FrK2Cu3Sb2 (R-3m)

This crystal was built from FrRb2Ag3Sb2 (R-3m; itself a constructed crystal) by replacing Rb by K, then replacing Ag by Cu.

r2SCAN: meta-GGA DFT (VASP), gave the structure
HSE06: hybrid DFT (VASP), at the r2SCAN geometry
PBEsol: plane-wave DFT (VASP), relaxed for itself
PET-MAD-S 1.6: machine-learned potential, relaxed for itself

Computing times, on virtual CPUs of a shared AMD EPYC server
Method | k-points | One run
r2SCAN (VASP) | 8×8×8 | 4.3 min on 16 CPUs
PBEsol (VASP) | 8×8×8 | 6.2 min on 2 CPUs
HSE06 (VASP) | 4×4×4 | 11 min on 16 CPUs
PET-MAD-S 1.6 | n/a | under 1 s on 1 CPU
One run is the wall time to compute the 8-atom cell from scratch, at fixed geometry with those k-points, plus any analysis of its bands, orbitals and charges, which differs between methods.

Spin-orbit coupling is left out of the properties listed below, though the crystal holds Sb.

data_FrK2Cu3Sb2
_symmetry_space_group_name_H-M 'R-3m'
_symmetry_Int_Tables_number 166
_cell_length_a 6.169
_cell_length_b 6.169
_cell_length_c 22.243
_cell_angle_alpha 90
_cell_angle_beta 90
_cell_angle_gamma 120
loop_
_atom_site_label
_atom_site_fract_x
_atom_site_fract_y
_atom_site_fract_z
K1 0 0 0.4162
Cu1 0 0.5 0.5
Sb1 0 0 0.2463
Fr1 0 0 0

Property | Method and value
Band gap (eV) | r2SCAN gives 1.30, HSE06 gives 1.72, PBEsol gives 0.95
Formation energy (eV/atom) | r2SCAN gives −0.295, PBEsol gives −0.173, PET-MAD-S 1.6 gives −0.309
Volume per atom (Å³) | r2SCAN gives 30.55, PBEsol gives 29.20, PET-MAD-S 1.6 gives 30.77
Bulk modulus (GPa) | PET-MAD-S 1.6 gives 22
Harmonic-mean hole mass (m_e) | r2SCAN gives 0.60

In r2SCAN the gap is nearly direct; the valence edge is mainly Cu d and Sb p.

At 0 K, PET-MAD-S 1.6 finds it unstable, with imaginary vibration at the zone centre (down to 43i cm⁻¹).